Relaxed surfaces of GdTiAs (I4/mmm)

Miller indices refer to the conventional cell with roughly a = 4.0 Å, c = 15.8 Å. A slab's termination, or an adsorbate's site, needn't be the most stable one. Unless it was free, the lattice is the bulk crystal's, which may come from another functional.

A (001) slab (4 As, 4 Gd and 4 Ti atoms, net moment 0.4 μB), relaxed in RPBE:
12
Lattice="4.0149 0 0 0 4.0149 0 0 0 28.9815" pbc="T T F"
Gd 0 0 7.809
As 2.007 2.007 8.644
Ti 2.007 0 10.504
Ti 0 2.007 10.504
As 2.007 2.007 12.401
Gd 0 0 13.306
Gd 2.007 2.007 15.676
As 0 0 16.581
Ti 2.007 0 18.478
Ti 0 2.007 18.478
As 0 0 20.338
Gd 2.007 2.007 21.172

A (001) slab with N added as an adsorbate (8 As, 8 Gd, 1 N and 8 Ti atoms, net moment 1.6 μB), relaxed in RPBE with the first 16 atoms held:
25
Lattice="4.0149 4.0149 0 -4.0149 4.0149 0 0 0 28.9815" pbc="T T F"
Gd 0 0 6.559
Gd 0 4.015 6.559
As -2.007 2.007 7.394
As 2.007 2.007 7.394
Ti 0 2.007 9.254
Ti -2.007 4.015 9.254
Ti 2.007 4.015 9.254
Ti 0 6.022 9.254
As -2.007 2.007 11.151
As 2.007 2.007 11.151
Gd 0 0 12.056
Gd 0 4.015 12.056
Gd -2.007 2.007 14.426
Gd 2.007 2.007 14.426
As 0 0 15.331
As 0 4.015 15.331
Ti -2.019 4.015 17.2
Ti 2.036 4.015 17.237
Ti -0.018 2.007 17.254
Ti -0.018 6.023 17.254
As 0.028 4.015 18.928
As 3.989 4.015 19.147
Gd -1.894 2.184 20.078
Gd -1.894 5.846 20.078
N -0.762 4.015 20.78

A (001) slab with N added as an adsorbate (8 As, 8 Gd, 1 N and 8 Ti atoms, net moment 12.9 μB), relaxed in RPBE with the first 16 atoms held:
25
Lattice="4.0149 4.0149 0 -4.0149 4.0149 0 0 0 28.9815" pbc="T T F"
Gd 0 0 6.559
Gd 0 4.015 6.559
As -2.007 2.007 7.394
As 2.007 2.007 7.394
Ti 0 2.007 9.254
Ti -2.007 4.015 9.254
Ti 2.007 4.015 9.254
Ti 0 6.022 9.254
As -2.007 2.007 11.151
As 2.007 2.007 11.151
Gd 0 0 12.056
Gd 0 4.015 12.056
Gd -2.007 2.007 14.426
Gd 2.007 2.007 14.426
As 0 0 15.331
As 0 4.015 15.331
Ti -0.009 2.02 17.243
Ti -1.995 4.005 17.243
Ti 2.002 4.01 17.224
Ti -0.005 6.017 17.224
As 0.019 0.019 18.917
As -0.012 4.003 19.148
Gd 2.163 2.163 20.089
Gd 1.979 5.993 20.167
N 3.677 3.677 20.787
